Relaxed surfaces of Nb6As7 (P-6m2)

Miller indices refer to the conventional cell with roughly a = 3.4 Å, c = 22.9 Å. A slab's termination, or an adsorbate's site, needn't be the most stable one. Unless it was free, the lattice is the bulk crystal's, which may come from another functional.

A (0001) slab (7 As and 6 Nb atoms), relaxed in r2SCAN:
13
Lattice="3.4496 0 0 -1.7248 2.9875 0 0 0 35.2897" pbc="T T F"
As 0 1.992 7.371
Nb 0 0 8.939
As 0 1.992 10.768
Nb 0 0 12.465
As 0 1.992 14.201
Nb 0 0 15.919
As 0 1.992 17.645
Nb 0 0 19.371
As 0 1.992 21.089
Nb 0 0 22.825
As 0 1.992 24.522
Nb 0 0 26.351
As 0 1.992 27.919
